Crystal record: Fe7Ga (Fm-3m)

Fe7Ga was derived from Co7Ga (Fm-3m; itself a constructed crystal) by replacing Co by Fe.

How was it computed?
We optimised the atoms and lattice with plane-wave r2SCAN in our DFT code, keeping the symmetry. We then ran PBEsol+SOC (VASP) on the result. For comparison we relaxed it with the hybrid HSE06 (our DFT code).

Computing times, on virtual CPUs of a shared Intel Xeon server
Method | k-points | One run
r2SCAN (our DFT code) | 10×10×10 | 2.5 min on 1 CPU
PBEsol+SOC (VASP) | 10×10×10 | not given
MS-B86bl (VASP) | 10×10×10 | not given
r2SCAN+rVV10 (our DFT code) | 10×10×10 | 87 s on 1 CPU
HSE06 (our DFT code) | 8×8×8 | 84 s on 16 CPUs
PBEsol+DMFT (w2dynamics) | 14×14×14 | not given
One run is the wall time to compute the 8-atom cell from scratch, at fixed geometry with those k-points, plus any analysis of its bands, orbitals and charges, which differs between methods. DMFT's k-points and times are for primitive cells, which can have fewer atoms, and one run covers its bands and all the iterations of its loop.

r2SCAN tends to overstate a metal's moments. HSE06 tends to make a metal's bands too wide and its moments too large, so a GGA is often nearer to measurement. The density of states is a broadened average over interpolated bands, and can be 20% or more from the value at the Fermi level itself. Bulk Fe7Ga was computed with parallel spins. At its relaxed geometry under PBEsol, the lower of two antiparallel starts ends about 55 meV per magnetic atom higher, and no other order was tried. That test may not hold for r2SCAN, which finds much larger moments.

Where are the atoms?
The crystal is cubic (Fm-3m). Its primitive cell in fractional coordinates:
a, b, c = 5.165, 5.165, 5.165 Å; α, β, γ = 60°, 60°, 60°
Fe 0 0 0
Fe 0.5 0 0
Fe 0.5 0 0.5
Fe 0 0.5 0.5
Fe 0 0.5 0
Fe 0.5 0.5 0
Fe 0 0 0.5
Ga 0.5 0.5 0.5

What does the calculation predict?
Method | Formation energy (eV/atom) | Spin moment per atom (μB) | Volume per atom (Å³) | Density of states at E_F (states/eV per atom)
r2SCAN | −0.001 | 2.36 | 12.18 | 0.61
HSE06 | −0.043 | 2.59 | 12.84 | 0.40
PBEsol+SOC | n/a | 2.12 | n/a | 0.96

It has no band gap in r2SCAN, and the states at the Fermi level are mainly Fe d. It has none in HSE06 either. LDA in the program VASP disagrees on the density of states at E_F, giving 1.34 states/eV per atom. Dynamical mean-field theory (PBEsol+DMFT in w2dynamics; U = 6.6 eV and J = 0.82 eV on Fe d) describes the paramagnet at 600 K. Such results depend on U and J. The paramagnet is a metal whose quasiparticles are damped, so its mass enhancement is rough. It has a mass enhancement of 4.5 and unscreened d moments of up to 1.7 μB.

What is known of its stability?
At 0 K, r2SCAN finds no imaginary vibration at the zone centre, though the machine-learned potential PET-OMat-S finds it unstable against strain.